Relaxed crystal structures

Ti3VC3N (I4132), relaxed in r2SCAN:
{"group": "I4_132", "cell": {"a": 8.512}, "sites": [["N", "8a", 0.125, 0.125, 0.125], ["V", "8b", 0.875, 0.875, 0.875], ["Ti", "24g", 0.125, 0.1268, 0.3768], ["C", "24h", 0.125, 0.3767, 0.8733]]}

Ti3VC3N (I4132), relaxed in PBEsol:
{"group": "I4_132", "cell": {"a": 8.45}, "sites": [["N", "8a", 0.125, 0.125, 0.125], ["V", "8b", 0.875, 0.875, 0.875], ["Ti", "24g", 0.125, 0.1263, 0.3763], ["C", "24h", 0.125, 0.3771, 0.8729]]}

TiMoBC (Cmcm), relaxed in r2SCAN:
{"group": "Cmcm", "cell": {"a": 3.099, "b": 17.385, "c": 3.08}, "sites": [["Mo", "4c", 0, 0.0706, 0.25], ["Ti", "4c", 0, 0.3089, 0.25], ["B", "4c", 0, 0.4698, 0.25], ["C", "4c", 0, 0.1892, 0.25]]}

HfTi2WC4 (P63/mmc), relaxed in r2SCAN:
{"group": "P6_3/mmc", "cell": {"a": 3.102, "c": 20.529}, "sites": [["W", "2c", "1/3", "2/3", 0.25], ["C", "4e", 0, 0, 0.1885], ["C", "4f", "1/3", "2/3", 0.0672], ["Hf", "2a", 0, 0, 0], ["Ti", "4f", "1/3", "2/3", 0.6282]]}

Ti3WC4 (R-3m), relaxed in r2SCAN:
{"group": "R-3m", "cell": {"a": 3.039, "c": 60.699}, "sites": [["W", "6c", 0, 0, 0.0626], ["Ti", "6c", 0, 0, 0.3542], ["Ti", "6c", 0, 0, 0.4379], ["Ti", "6c", 0, 0, 0.8127], ["C", "3a", 0, 0, 0], ["C", "3b", 0, 0, 0.5], ["C", "6c", 0, 0, 0.7081], ["C", "6c", 0, 0, 0.7504], ["C", "6c", 0, 0, 0.1252]]}
